Relaxed structures from a DFT study of these cases:
- a 2-atom Ru cluster on TiN(111), with a full layer of O in the places of the next N, and H on one O in three
- a single Ru adatom on TiN(111), with a full layer of O in the places of the next N, and H on one O in three
- a 3-atom Ru cluster on TiN(111), with a full layer of O in the places of the next N, and H on one O in three
- a 4-atom Ru cluster on TiN(111), with a full layer of O in the places of the next N, and H on one O in three
- a 5-atom Ru cluster on TiN(111), with a full layer of O in the places of the next N, and H on one O in three
- a 6-atom Ru cluster on TiN(111), with a full layer of O in the places of the next N, and H on one O in three

They can include metastable forms and reference structures, such as a clean host or a free molecule. Learned potentials proposed many of the starting structures, and made any amorphous part.

A slab (H4N36O24Ru3Ti48, net moment 8.7 μB), relaxed in RPBE with the first 48 atoms held:
115
Lattice="10.3475 0 0 -5.1737 8.9612 0 0 0 28.8" pbc="T T F"
O 4.307 1.491 2
O 9.481 1.491 2
O 1.72 2.984 2
O 6.894 2.984 2
O -0.866 4.478 2
O 4.307 4.478 2
O 1.72 5.971 2
O 6.894 5.971 2
O -0.866 7.465 2
O 4.307 7.465 2
O -3.454 8.958 2
O 1.72 8.958 2
Ti 0.858 1.491 2.95
Ti 6.032 1.491 2.95
Ti 3.445 2.984 2.95
Ti 8.619 2.984 2.95
Ti 0.858 4.478 2.95
Ti 6.032 4.478 2.95
Ti -1.729 5.971 2.95
Ti 3.445 5.971 2.95
Ti 0.858 7.465 2.95
Ti 6.031 7.465 2.95
Ti -1.729 8.958 2.95
Ti 3.445 8.958 2.95
N 2.583 1.491 4.17
N 7.756 1.491 4.17
N -0.004 2.984 4.17
N 5.17 2.984 4.17
N 2.583 4.478 4.17
N 7.756 4.478 4.17
N -0.004 5.971 4.17
N 5.17 5.971 4.17
N -2.591 7.465 4.17
N 2.583 7.465 4.17
N -0.004 8.958 4.17
N 5.17 8.958 4.17
Ti 4.307 1.491 5.389
Ti 9.481 1.491 5.389
Ti 1.72 2.984 5.389
Ti 6.894 2.984 5.389
Ti -0.866 4.478 5.389
Ti 4.307 4.478 5.389
Ti 1.72 5.971 5.389
Ti 6.894 5.971 5.389
Ti -0.866 7.465 5.389
Ti 4.307 7.465 5.389
Ti -3.454 8.958 5.389
Ti 1.72 8.958 5.389
N 0.86 1.491 6.647
N 3.452 2.984 6.65
N 8.62 2.983 6.648
N 0.86 4.474 6.644
N 6.029 4.472 6.65
N -1.733 5.971 6.644
N 3.445 5.973 6.648
N 0.86 7.468 6.645
N 6.032 7.463 6.647
N -1.73 8.957 6.647
N 3.443 8.959 6.647
N 6.029 1.496 6.651
Ti 5.171 -0.001 7.89
Ti 2.589 1.496 7.907
Ti 7.749 1.493 7.907
Ti -0.004 2.982 7.902
Ti 5.17 2.984 7.932
Ti 2.585 4.474 7.888
Ti 7.753 4.477 7.889
Ti -0.005 5.971 7.88
Ti 5.171 5.965 7.905
Ti -2.591 7.465 7.903
Ti 2.582 7.467 7.904
Ti 5.168 8.958 7.886
N -0.861 1.501 9.146
N 1.717 2.977 9.138
N -0.869 4.46 9.125
N 1.735 5.977 9.124
N 6.892 5.979 9.138
N -0.879 7.474 9.125
N 4.296 7.467 9.144
N -3.449 8.949 9.143
N 1.727 8.956 9.142
N 4.315 1.504 9.159
N 6.88 2.982 9.161
N 4.315 4.467 9.158
Ti 3.484 0.066 10.348
Ti 0.903 1.42 10.347
Ti 0.9 4.519 10.286
Ti -1.71 5.913 10.284
Ti 3.487 5.904 10.349
Ti 0.796 7.476 10.291
Ti 5.947 7.464 10.349
Ti 8.66 0.072 10.35
Ti 6.063 1.417 10.362
Ti 3.367 2.993 10.36
Ti 8.538 2.983 10.353
Ti 6.08 4.543 10.359
O 10.343 -0.001 11.392
O 2.583 1.492 11.406
O 7.757 1.49 11.409
O 0.002 5.953 11.363
O 5.17 5.974 11.405
O -0.001 2.975 11.499
O 5.17 2.986 11.54
O -2.543 4.506 11.484
O 2.541 4.513 11.474
O -2.604 7.476 11.483
O 2.591 7.474 11.488
O -0.012 8.897 11.5
H 0.015 3.029 12.473
H 5.168 2.996 12.508
H -2.498 7.428 12.459
H 2.47 7.451 12.461
Ru -1.258 5.439 13.55
Ru 1.179 5.439 13.602
Ru -0.037 7.574 13.672

A slab (H4N36O24Ru3Ti48, net moment 3.6 μB), relaxed in PBEsol with the first 48 atoms held:
115
Lattice="10.3475 0 0 -5.1737 8.9612 0 0 0 28.8" pbc="T T F"
O 4.307 1.491 2
O 9.481 1.491 2
O 1.72 2.984 2
O 6.894 2.984 2
O -0.866 4.478 2
O 4.307 4.478 2
O 1.72 5.971 2
O 6.894 5.971 2
O -0.866 7.465 2
O 4.307 7.465 2
O -3.454 8.958 2
O 1.72 8.958 2
Ti 0.858 1.491 2.95
Ti 6.032 1.491 2.95
Ti 3.445 2.984 2.95
Ti 8.619 2.984 2.95
Ti 0.858 4.478 2.95
Ti 6.032 4.478 2.95
Ti -1.729 5.971 2.95
Ti 3.445 5.971 2.95
Ti 0.858 7.465 2.95
Ti 6.031 7.465 2.95
Ti -1.729 8.958 2.95
Ti 3.445 8.958 2.95
N 2.583 1.491 4.17
N 7.756 1.491 4.17
N -0.004 2.984 4.17
N 5.17 2.984 4.17
N 2.583 4.478 4.17
N 7.756 4.478 4.17
N -0.004 5.971 4.17
N 5.17 5.971 4.17
N -2.591 7.465 4.17
N 2.583 7.465 4.17
N -0.004 8.958 4.17
N 5.17 8.958 4.17
Ti 4.307 1.491 5.389
Ti 9.481 1.491 5.389
Ti 1.72 2.984 5.389
Ti 6.894 2.984 5.389
Ti -0.866 4.478 5.389
Ti 4.307 4.478 5.389
Ti 1.72 5.971 5.389
Ti 6.894 5.971 5.389
Ti -0.866 7.465 5.389
Ti 4.307 7.465 5.389
Ti -3.454 8.958 5.389
Ti 1.72 8.958 5.389
N 0.863 1.495 6.596
N 6.026 1.488 6.605
N -1.724 2.985 6.596
N 3.449 2.985 6.6
N 0.858 4.481 6.603
N 6.026 4.469 6.593
N -1.725 5.974 6.601
N 3.44 5.974 6.603
N 0.861 7.464 6.608
N 6.034 7.463 6.597
N -1.726 8.956 6.605
N 3.442 8.952 6.6
Ti 0 0.003 7.796
Ti 2.59 1.495 7.821
Ti 7.759 1.493 7.798
Ti 0 2.982 7.823
Ti 5.166 2.979 7.842
Ti 2.583 4.474 7.81
Ti 7.748 4.478 7.793
Ti -0.002 5.975 7.827
Ti 5.174 5.962 7.812
Ti -2.59 7.467 7.828
Ti -0.002 8.946 7.828
Ti 2.577 7.46 7.85
N -0.851 1.511 9.018
N 4.313 1.505 9.04
N 1.715 2.978 9.023
N 6.88 2.98 9.026
N -0.871 4.457 9.012
N 4.31 4.465 9.032
N 6.876 5.979 9.007
N 4.308 7.468 9.019
N -3.444 8.947 9.027
N 1.715 5.994 9.06
N -0.854 7.468 9.061
N 1.717 8.939 9.054
Ti -1.772 5.904 10.141
Ti 3.469 0.071 10.2
Ti 8.676 0.096 10.198
Ti 0.909 1.421 10.2
Ti 6.072 1.434 10.202
Ti 3.371 2.987 10.211
Ti 8.533 2.985 10.196
Ti 0.901 4.497 10.17
Ti 6.067 4.543 10.203
Ti 3.492 5.916 10.197
Ti 5.951 7.46 10.206
Ti 0.808 7.468 10.329
O 0.013 0.005 11.206
O 2.575 1.496 11.23
O 7.767 1.494 11.225
O 7.742 4.465 11.226
O -0.145 5.809 11.228
O 5.179 5.968 11.225
O 2.749 7.536 11.24
O -0.005 2.961 11.317
O 5.175 2.995 11.334
O -2.599 7.466 11.326
O 5.127 0.102 11.378
O 2.604 4.466 11.367
H 0.084 3.017 12.29
H 5.189 2.989 12.306
H 2.518 7.359 12.253
H -2.505 7.482 12.299
Ru 0.583 7.864 12.873
Ru 2.042 5.408 13.084
Ru -0.131 5.784 13.215

A slab (H4N36O24Ru3Ti48, net moment 6.8 μB), relaxed in RPBE with the first 48 atoms held:
115
Lattice="10.3475 0 0 -5.1737 8.9612 0 0 0 28.8" pbc="T T F"
O 4.307 1.491 2
O 9.481 1.491 2
O 1.72 2.984 2
O 6.894 2.984 2
O -0.866 4.478 2
O 4.307 4.478 2
O 1.72 5.971 2
O 6.894 5.971 2
O -0.866 7.465 2
O 4.307 7.465 2
O -3.454 8.958 2
O 1.72 8.958 2
Ti 0.858 1.491 2.95
Ti 6.032 1.491 2.95
Ti 3.445 2.984 2.95
Ti 8.619 2.984 2.95
Ti 0.858 4.478 2.95
Ti 6.032 4.478 2.95
Ti -1.729 5.971 2.95
Ti 3.445 5.971 2.95
Ti 0.858 7.465 2.95
Ti 6.031 7.465 2.95
Ti -1.729 8.958 2.95
Ti 3.445 8.958 2.95
N 2.583 1.491 4.17
N 7.756 1.491 4.17
N -0.004 2.984 4.17
N 5.17 2.984 4.17
N 2.583 4.478 4.17
N 7.756 4.478 4.17
N -0.004 5.971 4.17
N 5.17 5.971 4.17
N -2.591 7.465 4.17
N 2.583 7.465 4.17
N -0.004 8.958 4.17
N 5.17 8.958 4.17
Ti 4.307 1.491 5.389
Ti 9.481 1.491 5.389
Ti 1.72 2.984 5.389
Ti 6.894 2.984 5.389
Ti -0.866 4.478 5.389
Ti 4.307 4.478 5.389
Ti 1.72 5.971 5.389
Ti 6.894 5.971 5.389
Ti -0.866 7.465 5.389
Ti 4.307 7.465 5.389
Ti -3.454 8.958 5.389
Ti 1.72 8.958 5.389
N 0.859 1.494 6.648
N 6.031 1.492 6.647
N 3.447 2.984 6.647
N 8.622 2.983 6.647
N 0.855 4.478 6.647
N 6.029 4.473 6.645
N -1.732 5.974 6.647
N 3.442 5.973 6.647
N 0.86 7.467 6.647
N 6.036 7.464 6.647
N -1.73 8.957 6.648
N 3.447 8.955 6.647
Ti 5.167 0 7.898
Ti 2.586 1.49 7.898
Ti 7.757 1.485 7.897
Ti -0.001 2.985 7.903
Ti 5.166 2.979 7.909
Ti 2.578 4.475 7.898
Ti 7.755 4.477 7.892
Ti -0.007 5.977 7.896
Ti 5.17 5.969 7.892
Ti -2.589 7.469 7.908
Ti 2.582 7.467 7.903
Ti -5.172 8.959 7.896
N -0.861 1.501 9.139
N 4.313 1.501 9.143
N 1.706 2.987 9.144
N 6.883 2.987 9.138
N -0.862 4.47 9.143
N 4.316 4.469 9.139
N -3.448 5.98 9.146
N 1.726 5.98 9.139
N -0.875 7.462 9.142
N 4.298 7.465 9.142
N -3.452 8.95 9.142
N 1.73 8.947 9.142
Ti 3.471 0.042 10.302
Ti 8.661 0.066 10.348
Ti 0.877 1.431 10.329
Ti 6.079 1.443 10.322
Ti 3.379 3.001 10.324
Ti 8.539 2.982 10.338
Ti 0.895 4.551 10.35
Ti 3.484 5.901 10.338
Ti 0.798 7.451 10.327
Ti 5.955 7.465 10.348
Ti 6.072 4.548 10.356
Ti -1.689 5.904 10.35
O 7.761 1.487 11.397
O 2.578 4.481 11.397
O 7.758 4.475 11.393
O -0.006 5.975 11.405
O 5.166 5.971 11.393
O 5.169 8.956 11.399
O 2.573 1.502 11.488
O -0.015 2.991 11.524
O 5.173 2.989 11.507
O -2.594 7.462 11.513
O 2.594 7.46 11.525
O 0.011 8.954 11.481
H 5.129 2.91 12.479
H -0.094 3.024 12.489
H 2.668 7.41 12.489
H -2.548 7.546 12.484
Ru 4.888 0.13 13.595
Ru 2.884 1.313 13.6
Ru 3.849 0.652 15.663

A slab (H4N36O24Ru3Ti48, net moment 6.7 μB), relaxed in PBEsol with the first 48 atoms held:
115
Lattice="10.3475 0 0 -5.1737 8.9612 0 0 0 28.8" pbc="T T F"
O 4.307 1.491 2
O 9.481 1.491 2
O 1.72 2.984 2
O 6.894 2.984 2
O -0.866 4.478 2
O 4.307 4.478 2
O 1.72 5.971 2
O 6.894 5.971 2
O -0.866 7.465 2
O 4.307 7.465 2
O -3.454 8.958 2
O 1.72 8.958 2
Ti 0.858 1.491 2.95
Ti 6.032 1.491 2.95
Ti 3.445 2.984 2.95
Ti 8.619 2.984 2.95
Ti 0.858 4.478 2.95
Ti 6.032 4.478 2.95
Ti -1.729 5.971 2.95
Ti 3.445 5.971 2.95
Ti 0.858 7.465 2.95
Ti 6.031 7.465 2.95
Ti -1.729 8.958 2.95
Ti 3.445 8.958 2.95
N 2.583 1.491 4.17
N 7.756 1.491 4.17
N -0.004 2.984 4.17
N 5.17 2.984 4.17
N 2.583 4.478 4.17
N 7.756 4.478 4.17
N -0.004 5.971 4.17
N 5.17 5.971 4.17
N -2.591 7.465 4.17
N 2.583 7.465 4.17
N -0.004 8.958 4.17
N 5.17 8.958 4.17
Ti 4.307 1.491 5.389
Ti 9.481 1.491 5.389
Ti 1.72 2.984 5.389
Ti 6.894 2.984 5.389
Ti -0.866 4.478 5.389
Ti 4.307 4.478 5.389
Ti 1.72 5.971 5.389
Ti 6.894 5.971 5.389
Ti -0.866 7.465 5.389
Ti 4.307 7.465 5.389
Ti -3.454 8.958 5.389
Ti 1.72 8.958 5.389
N 0.858 1.494 6.602
N 6.03 1.493 6.602
N 3.447 2.984 6.602
N 8.621 2.984 6.601
N 0.855 4.477 6.602
N 6.029 4.473 6.601
N -1.732 5.974 6.602
N 3.443 5.973 6.601
N 0.861 7.467 6.602
N 6.036 7.463 6.602
N -1.73 8.956 6.603
N 3.446 8.955 6.601
Ti 2.585 1.49 7.818
Ti 7.756 1.487 7.818
Ti -0.003 2.985 7.835
Ti 5.167 2.979 7.841
Ti 2.58 4.475 7.817
Ti 7.755 4.478 7.816
Ti -0.006 5.977 7.816
Ti 5.171 5.97 7.815
Ti -2.59 7.467 7.839
Ti 2.583 7.466 7.834
Ti -5.173 8.959 7.816
Ti -0.006 8.96 7.819
N -0.864 1.501 9.03
N 4.313 1.5 9.034
N 1.705 2.987 9.033
N 6.883 2.99 9.033
N -0.863 4.471 9.037
N 4.318 4.471 9.032
N -3.449 5.979 9.043
N 1.728 5.979 9.03
N -0.875 7.46 9.034
N 4.299 7.464 9.037
N -3.453 8.948 9.034
N 1.73 8.947 9.033
Ti 3.47 0.04 10.161
Ti 8.663 0.067 10.209
Ti 0.872 1.428 10.188
Ti 6.084 1.443 10.185
Ti 3.378 3.005 10.185
Ti 8.534 2.98 10.204
Ti 6.072 4.547 10.227
Ti 0.897 4.552 10.209
Ti -1.689 5.902 10.221
Ti 3.484 5.897 10.204
Ti 0.797 7.445 10.188
Ti 5.952 7.464 10.22
O 7.76 1.486 11.232
O 2.577 4.479 11.232
O 7.759 4.473 11.229
O -0.004 5.973 11.238
O 5.164 5.972 11.229
O 5.172 8.959 11.238
O 2.562 1.512 11.295
O -0.013 2.992 11.339
O 5.164 2.976 11.331
O -2.593 7.462 11.333
O 2.594 7.46 11.339
O 0.023 8.951 11.295
H 5.084 2.841 12.303
H -0.085 3.03 12.308
H 2.662 7.415 12.308
H -2.502 7.619 12.304
Ru 4.847 0.122 13.323
Ru 2.853 1.266 13.32
Ru 3.851 0.702 15.352

A slab (H4N36O24Ru4Ti48, net moment 7.3 μB), relaxed in r2SCAN+rVV10 with the first 48 atoms held:
116
Lattice="10.3475 0 0 -5.1737 8.9612 0 0 0 28.8" pbc="T T F"
O 4.307 1.491 2
O 9.481 1.491 2
O 1.72 2.984 2
O 6.894 2.984 2
O -0.866 4.478 2
O 4.307 4.478 2
O 1.72 5.971 2
O 6.894 5.971 2
O -0.866 7.465 2
O 4.307 7.465 2
O -3.454 8.958 2
O 1.72 8.958 2
Ti 0.858 1.491 2.95
Ti 6.032 1.491 2.95
Ti 3.445 2.984 2.95
Ti 8.618 2.984 2.95
Ti 0.858 4.478 2.95
Ti 6.032 4.478 2.95
Ti -1.729 5.971 2.95
Ti 3.445 5.971 2.95
Ti 0.858 7.465 2.95
Ti 6.031 7.465 2.95
Ti -1.729 8.958 2.95
Ti 3.445 8.958 2.95
N 2.583 1.491 4.17
N 7.756 1.491 4.17
N -0.004 2.984 4.17
N 5.17 2.984 4.17
N 2.583 4.478 4.17
N 7.756 4.478 4.17
N -0.004 5.971 4.17
N 5.17 5.971 4.17
N -2.591 7.465 4.17
N 2.583 7.465 4.17
N -0.004 8.958 4.17
N 5.17 8.958 4.17
Ti 4.307 1.491 5.389
Ti 9.481 1.491 5.389
Ti 1.72 2.984 5.389
Ti 6.894 2.984 5.389
Ti -0.866 4.478 5.389
Ti 4.307 4.478 5.389
Ti 1.72 5.971 5.389
Ti 6.894 5.971 5.389
Ti -0.866 7.465 5.389
Ti 4.307 7.465 5.389
Ti -3.454 8.958 5.389
Ti 1.72 8.958 5.389
N 0.856 1.495 6.62
N 6.032 1.498 6.614
N -1.724 2.989 6.617
N 3.45 2.983 6.618
N 0.858 4.473 6.614
N 6.029 4.477 6.617
N -1.729 5.976 6.615
N 3.444 5.973 6.618
N 0.863 7.466 6.618
N 6.034 7.466 6.616
N -1.729 8.956 6.615
N 3.445 8.958 6.616
Ti 5.173 0.008 7.84
Ti 2.581 1.489 7.839
Ti 7.758 1.496 7.844
Ti 2.584 4.474 7.844
Ti 7.754 4.481 7.839
Ti -0.003 5.962 7.84
Ti 5.172 5.976 7.845
Ti 5.173 8.955 7.848
Ti -0.006 2.987 7.868
Ti 5.17 2.988 7.869
Ti -2.594 7.469 7.871
Ti 2.591 7.468 7.861
N -0.867 1.502 9.068
N 4.318 1.508 9.071
N 1.713 2.99 9.07
N 6.887 2.982 9.071
N -0.856 4.463 9.074
N 4.307 4.467 9.067
N -3.442 5.974 9.065
N 1.721 5.98 9.068
N -0.869 7.467 9.06
N 4.288 7.466 9.07
N -3.441 8.957 9.065
N 1.723 8.95 9.07
Ti 3.498 0.056 10.232
Ti 8.626 0.065 10.241
Ti 0.884 1.448 10.215
Ti 3.383 2.991 10.249
Ti 8.556 2.982 10.249
Ti 6.057 4.523 10.215
Ti -1.674 5.92 10.232
Ti 3.451 5.905 10.234
Ti 5.981 7.468 10.194
Ti 6.079 1.426 10.266
Ti 0.904 4.547 10.269
Ti 0.776 7.467 10.261
O 5.174 0.004 11.27
O 7.755 1.493 11.282
O 2.579 4.473 11.281
O 0.001 5.965 11.272
O 5.14 5.963 11.336
O -2.546 7.472 11.307
O 5.145 8.958 11.338
O 2.585 1.488 11.389
O 0.003 2.982 11.392
O 5.177 2.986 11.391
O 7.756 4.478 11.388
O 2.577 7.463 11.391
H -2.668 7.48 12.29
H 0.102 2.918 12.355
H 5.275 3.061 12.352
H 2.578 7.457 12.358
Ru 2.218 0.971 13.329
Ru 7.389 5.039 13.321
Ru 5.621 6.361 13.257
Ru -4.79 8.663 13.322

A slab (H4N36O24Ru4Ti48, net moment 0.9 μB), relaxed in r2SCAN+rVV10 with the first 48 atoms held:
116
Lattice="10.3475 0 0 -5.1737 8.9612 0 0 0 28.8" pbc="T T F"
O 4.307 1.491 2
O 9.481 1.491 2
O 1.72 2.984 2
O 6.894 2.984 2
O -0.866 4.478 2
O 4.307 4.478 2
O 1.72 5.971 2
O 6.894 5.971 2
O -0.866 7.465 2
O 4.307 7.465 2
O -3.454 8.958 2
O 1.72 8.958 2
Ti 0.858 1.491 2.95
Ti 6.032 1.491 2.95
Ti 3.445 2.984 2.95
Ti 8.618 2.984 2.95
Ti 0.858 4.478 2.95
Ti 6.032 4.478 2.95
Ti -1.729 5.971 2.95
Ti 3.445 5.971 2.95
Ti 0.858 7.465 2.95
Ti 6.031 7.465 2.95
Ti -1.729 8.958 2.95
Ti 3.445 8.958 2.95
N 2.583 1.491 4.17
N 7.756 1.491 4.17
N -0.004 2.984 4.17
N 5.17 2.984 4.17
N 2.583 4.478 4.17
N 7.756 4.478 4.17
N -0.004 5.971 4.17
N 5.17 5.971 4.17
N -2.591 7.465 4.17
N 2.583 7.465 4.17
N -0.004 8.958 4.17
N 5.17 8.958 4.17
Ti 4.307 1.491 5.389
Ti 9.481 1.491 5.389
Ti 1.72 2.984 5.389
Ti 6.894 2.984 5.389
Ti -0.866 4.478 5.389
Ti 4.307 4.478 5.389
Ti 1.72 5.971 5.389
Ti 6.894 5.971 5.389
Ti -0.866 7.465 5.389
Ti 4.307 7.465 5.389
Ti -3.454 8.958 5.389
Ti 1.72 8.958 5.389
N 0.861 1.492 6.618
N 6.029 1.49 6.618
N 3.448 2.983 6.616
N 8.621 2.98 6.614
N 0.854 4.477 6.613
N 6.03 4.471 6.614
N -1.732 5.975 6.616
N 3.444 5.975 6.614
N -4.309 7.465 6.614
N 0.859 7.469 6.617
N -1.73 8.958 6.619
N 3.447 8.956 6.616
Ti 7.751 1.487 7.844
Ti 2.58 4.476 7.835
Ti 7.758 4.476 7.836
Ti -0.002 5.974 7.837
Ti 5.173 5.971 7.834
Ti -5.172 8.957 7.846
Ti 2.59 1.492 7.852
Ti -0.001 2.983 7.853
Ti 5.167 2.976 7.862
Ti -2.584 7.472 7.865
Ti 2.578 7.466 7.854
Ti -0.009 8.956 7.855
N -0.864 1.5 9.072
N 4.317 1.494 9.077
N 1.712 2.976 9.061
N 6.881 2.981 9.077
N -0.874 4.461 9.056
N 4.321 4.471 9.057
N 1.726 5.982 9.054
N 6.892 5.979 9.065
N -0.882 7.47 9.074
N 4.307 7.477 9.061
N -3.445 8.949 9.079
N 1.73 8.951 9.074
Ti 3.398 2.985 10.213
Ti 0.873 4.511 10.187
Ti -1.722 5.91 10.221
Ti 3.503 5.949 10.21
Ti 0.803 7.463 10.217
Ti 3.47 0.056 10.257
Ti 8.666 0.064 10.269
Ti 0.881 1.431 10.25
Ti 6.064 1.431 10.26
Ti 8.532 2.976 10.275
Ti 6.072 4.54 10.265
Ti 5.959 7.461 10.269
O 7.757 1.483 11.276
O 2.608 4.515 11.285
O 7.756 4.478 11.269
O -0.028 5.933 11.302
O 5.169 5.968 11.265
O -5.171 8.955 11.272
O 2.575 1.525 11.397
O -0.03 2.977 11.352
O 5.166 2.989 11.387
O -2.589 7.456 11.391
O 2.608 7.467 11.368
O -0.002 8.943 11.392
H 5.024 2.977 12.349
H 0.164 3.102 12.313
H 2.526 7.37 12.34
H -2.496 7.44 12.356
Ru 2.111 4.511 13.205
Ru 0.312 5.971 13.328
Ru 2.399 2.288 13.375
Ru 0.259 8.254 13.365

A slab (H4N36O24Ru4Ti48, net moment 0.9 μB), relaxed in r2SCAN+rVV10 with the first 48 atoms held:
116
Lattice="10.3475 0 0 -5.1737 8.9612 0 0 0 28.8" pbc="T T F"
O 4.307 1.491 2
O 9.481 1.491 2
O 1.72 2.984 2
O 6.894 2.984 2
O -0.866 4.478 2
O 4.307 4.478 2
O 1.72 5.971 2
O 6.894 5.971 2
O -0.866 7.465 2
O 4.307 7.465 2
O -3.454 8.958 2
O 1.72 8.958 2
Ti 0.858 1.491 2.95
Ti 6.032 1.491 2.95
Ti 3.445 2.984 2.95
Ti 8.618 2.984 2.95
Ti 0.858 4.478 2.95
Ti 6.032 4.478 2.95
Ti -1.729 5.971 2.95
Ti 3.445 5.971 2.95
Ti 0.858 7.465 2.95
Ti 6.031 7.465 2.95
Ti -1.729 8.958 2.95
Ti 3.445 8.958 2.95
N 2.583 1.491 4.17
N 7.756 1.491 4.17
N -0.004 2.984 4.17
N 5.17 2.984 4.17
N 2.583 4.478 4.17
N 7.756 4.478 4.17
N -0.004 5.971 4.17
N 5.17 5.971 4.17
N -2.591 7.465 4.17
N 2.583 7.465 4.17
N -0.004 8.958 4.17
N 5.17 8.958 4.17
Ti 4.307 1.491 5.389
Ti 9.481 1.491 5.389
Ti 1.72 2.984 5.389
Ti 6.894 2.984 5.389
Ti -0.866 4.478 5.389
Ti 4.307 4.478 5.389
Ti 1.72 5.971 5.389
Ti 6.894 5.971 5.389
Ti -0.866 7.465 5.389
Ti 4.307 7.465 5.389
Ti -3.454 8.958 5.389
Ti 1.72 8.958 5.389
N 0.855 1.492 6.613
N 6.03 1.497 6.614
N 3.448 2.985 6.616
N 8.62 2.988 6.614
N 0.86 4.477 6.617
N 6.029 4.478 6.618
N -1.727 5.973 6.616
N 3.444 5.972 6.619
N 0.864 7.465 6.614
N 6.033 7.461 6.616
N -1.73 8.955 6.614
N 3.442 8.954 6.615
Ti 2.58 1.493 7.836
Ti 7.758 1.492 7.836
Ti 7.751 4.481 7.844
Ti 0.001 5.973 7.847
Ti -0.001 8.959 7.835
Ti 5.172 8.955 7.836
Ti -0.001 2.985 7.853
Ti 5.167 2.993 7.86
Ti 2.59 4.477 7.851
Ti 5.164 5.973 7.855
Ti -2.595 7.464 7.854
Ti 2.59 7.457 7.865
N 4.32 1.497 9.058
N 9.474 1.508 9.057
N 1.711 2.993 9.06
N 6.88 2.987 9.076
N -0.864 4.469 9.072
N 4.317 4.474 9.076
N -3.444 5.978 9.074
N 1.729 5.981 9.079
N -0.867 7.453 9.062
N 4.292 7.46 9.073
N -3.447 8.948 9.054
N 1.718 8.95 9.065
Ti 3.503 0.017 10.212
Ti 8.626 0.058 10.222
Ti 0.872 1.458 10.187
Ti 3.399 2.985 10.211
Ti 0.881 4.537 10.25
Ti 5.978 7.467 10.213
Ti 6.073 1.429 10.266
Ti 8.532 2.993 10.275
Ti 6.064 4.537 10.259
Ti -1.682 5.906 10.272
Ti 3.47 5.912 10.255
Ti 0.786 7.47 10.271
O 5.169 0.001 11.266
O 10.32 0.033 11.302
O 2.609 1.455 11.283
O 7.756 1.491 11.269
O 7.756 4.486 11.276
O 0.003 5.974 11.272
O -0.03 2.993 11.351
O 5.165 2.979 11.387
O 2.575 4.444 11.395
O 5.17 5.985 11.391
O -2.571 7.463 11.37
O 2.587 7.472 11.39
H 0.17 2.865 12.311
H 5.016 2.991 12.349
H -2.678 7.559 12.341
H 2.703 7.473 12.354
Ru 2.11 1.46 13.201
Ru -4.86 8.951 13.328
Ru 2.406 3.682 13.376
Ru 5.417 6.667 13.364

A slab (H4N36O24Ru4Ti48, net moment 7 μB), relaxed in r2SCAN+rVV10 with the first 48 atoms held:
116
Lattice="10.3475 0 0 -5.1737 8.9612 0 0 0 28.8" pbc="T T F"
O 4.307 1.491 2
O 9.481 1.491 2
O 1.72 2.984 2
O 6.894 2.984 2
O -0.866 4.478 2
O 4.307 4.478 2
O 1.72 5.971 2
O 6.894 5.971 2
O -0.866 7.465 2
O 4.307 7.465 2
O -3.454 8.958 2
O 1.72 8.958 2
Ti 0.858 1.491 2.95
Ti 6.032 1.491 2.95
Ti 3.445 2.984 2.95
Ti 8.618 2.984 2.95
Ti 0.858 4.478 2.95
Ti 6.032 4.478 2.95
Ti -1.729 5.971 2.95
Ti 3.445 5.971 2.95
Ti 0.858 7.465 2.95
Ti 6.031 7.465 2.95
Ti -1.729 8.958 2.95
Ti 3.445 8.958 2.95
N 2.583 1.491 4.17
N 7.756 1.491 4.17
N -0.004 2.984 4.17
N 5.17 2.984 4.17
N 2.583 4.478 4.17
N 7.756 4.478 4.17
N -0.004 5.971 4.17
N 5.17 5.971 4.17
N -2.591 7.465 4.17
N 2.583 7.465 4.17
N -0.004 8.958 4.17
N 5.17 8.958 4.17
Ti 4.307 1.491 5.389
Ti 9.481 1.491 5.389
Ti 1.72 2.984 5.389
Ti 6.894 2.984 5.389
Ti -0.866 4.478 5.389
Ti 4.307 4.478 5.389
Ti 1.72 5.971 5.389
Ti 6.894 5.971 5.389
Ti -0.866 7.465 5.389
Ti 4.307 7.465 5.389
Ti -3.454 8.958 5.389
Ti 1.72 8.958 5.389
N 0.86 1.493 6.616
N 6.03 1.492 6.616
N 3.447 2.984 6.616
N 8.622 2.983 6.614
N 0.855 4.478 6.615
N 6.029 4.473 6.614
N -1.732 5.974 6.615
N 3.442 5.974 6.614
N 0.859 7.468 6.616
N 6.036 7.463 6.615
N -1.73 8.957 6.618
N 3.446 8.956 6.614
Ti 5.166 0.001 7.846
Ti 2.588 1.49 7.846
Ti 7.755 1.488 7.84
Ti 2.58 4.475 7.84
Ti 7.756 4.475 7.836
Ti -0.007 5.976 7.84
Ti 5.168 5.969 7.836
Ti -5.173 8.958 7.84
Ti -0.001 2.984 7.852
Ti 5.167 2.98 7.862
Ti -2.588 7.47 7.862
Ti 2.581 7.467 7.852
N -0.865 1.502 9.064
N 4.313 1.501 9.075
N 1.706 2.99 9.067
N 6.884 2.988 9.065
N -0.861 4.469 9.071
N 4.315 4.471 9.065
N -3.447 5.981 9.071
N 1.73 5.978 9.064
N -0.875 7.459 9.067
N 4.297 7.465 9.07
N -3.454 8.949 9.067
N 1.733 8.949 9.067
Ti 3.465 0.034 10.21
Ti 0.871 1.434 10.227
Ti 6.085 1.446 10.228
Ti 3.379 3.007 10.227
Ti 0.803 7.448 10.227
Ti 8.665 0.068 10.257
Ti 8.537 2.985 10.251
Ti 6.074 4.549 10.258
Ti 0.897 4.553 10.258
Ti -1.689 5.906 10.262
Ti 3.487 5.901 10.252
Ti 5.956 7.467 10.26
O 2.547 1.523 11.349
O 7.761 1.488 11.278
O 2.578 4.48 11.278
O 7.757 4.476 11.273
O -0.005 5.973 11.281
O 5.168 5.971 11.273
O 0.042 8.944 11.347
O 5.172 8.959 11.281
O -0.012 2.99 11.386
O 5.17 2.987 11.385
O -2.601 7.449 11.366
O 2.592 7.461 11.386
H -0.048 2.998 12.348
H 2.616 7.436 12.349
H 5.156 2.969 12.351
H -2.575 7.502 12.35
Ru 4.766 0.041 13.335
Ru 2.81 1.161 13.34
Ru -1.294 7.447 14.745
Ru -3.25 8.573 14.758
